Relaxed crystal structures

LaNi4Al (Cmmm), relaxed in r2SCAN:
{"group": "Cmmm", "cell": {"a": 5.154, "b": 8.472, "c": 4.024}, "sites": [["La", "2a", 0, 0, 0], ["Ni", "4i", 0, 0.3306, 0], ["Ni", "4f", 0.25, 0.25, 0.5], ["Al", "2c", 0.5, 0, 0.5]]}

ScNi4Si (Cmmm), relaxed in r2SCAN:
{"group": "Cmmm", "cell": {"a": 4.858, "b": 7.897, "c": 3.91}, "sites": [["Sc", "2a", 0, 0, 0], ["Ni", "4i", 0, 0.3387, 0], ["Ni", "4f", 0.25, 0.25, 0.5], ["Si", "2c", 0.5, 0, 0.5]]}

VMoNi4 (Pmmm), relaxed in r2SCAN:
{"group": "Pmmm", "cell": {"a": 2.558, "b": 7.595, "c": 3.576}, "sites": [["V", "1a", 0, 0, 0], ["Mo", "1h", 0.5, 0.5, 0.5], ["Ni", "2m", 0, 0.3259, 0], ["Ni", "2p", 0.5, 0.1646, 0.5]]}

ScNi4Be (Cmmm), relaxed in r2SCAN:
{"group": "Cmmm", "cell": {"a": 4.78, "b": 7.715, "c": 3.86}, "sites": [["Sc", "2a", 0, 0, 0], ["Ni", "4i", 0, 0.3396, 0], ["Ni", "4f", 0.25, 0.25, 0.5], ["Be", "2c", 0.5, 0, 0.5]]}

ScNi4Be (P6/mmm), relaxed in r2SCAN:
{"group": "P6/mmm", "cell": {"a": 4.749, "c": 7.303}, "sites": [["Sc", "1a", 0, 0, 0], ["Sc", "1b", 0, 0, 0.5], ["Ni", "2c", "1/3", "2/3", 0], ["Be", "2d", "1/3", "2/3", 0.5], ["Ni", "6i", 0.5, 0, 0.2688]]}

TiNi4Si (Cmmm), relaxed in r2SCAN:
{"group": "Cmmm", "cell": {"a": 4.71, "b": 7.728, "c": 3.926}, "sites": [["Ti", "2a", 0, 0, 0], ["Ni", "4i", 0, 0.3362, 0], ["Ni", "4f", 0.25, 0.25, 0.5], ["Si", "2c", 0.5, 0, 0.5]]}

VCrNi4 (Pmmm), relaxed in r2SCAN:
{"group": "Pmmm", "cell": {"a": 2.492, "b": 7.499, "c": 3.565}, "sites": [["V", "1a", 0, 0, 0], ["Cr", "1h", 0.5, 0.5, 0.5], ["Ni", "2m", 0, 0.3295, 0], ["Ni", "2p", 0.5, 0.1681, 0.5]]}

MgNi4Si (Cmmm), relaxed in r2SCAN:
{"group": "Cmmm", "cell": {"a": 4.845, "b": 7.843, "c": 3.902}, "sites": [["Mg", "2a", 0, 0, 0], ["Ni", "4i", 0, 0.3392, 0], ["Ni", "4f", 0.25, 0.25, 0.5], ["Si", "2c", 0.5, 0, 0.5]]}

ZrNi4Sn (F-43m), relaxed in r2SCAN:
{"group": "F-43m", "cell": {"a": 6.87}, "sites": [["Zr", "4a", 0, 0, 0], ["Sn", "4c", 0.25, 0.25, 0.25], ["Ni", "16e", 0.6252, 0.6252, 0.6252]]}
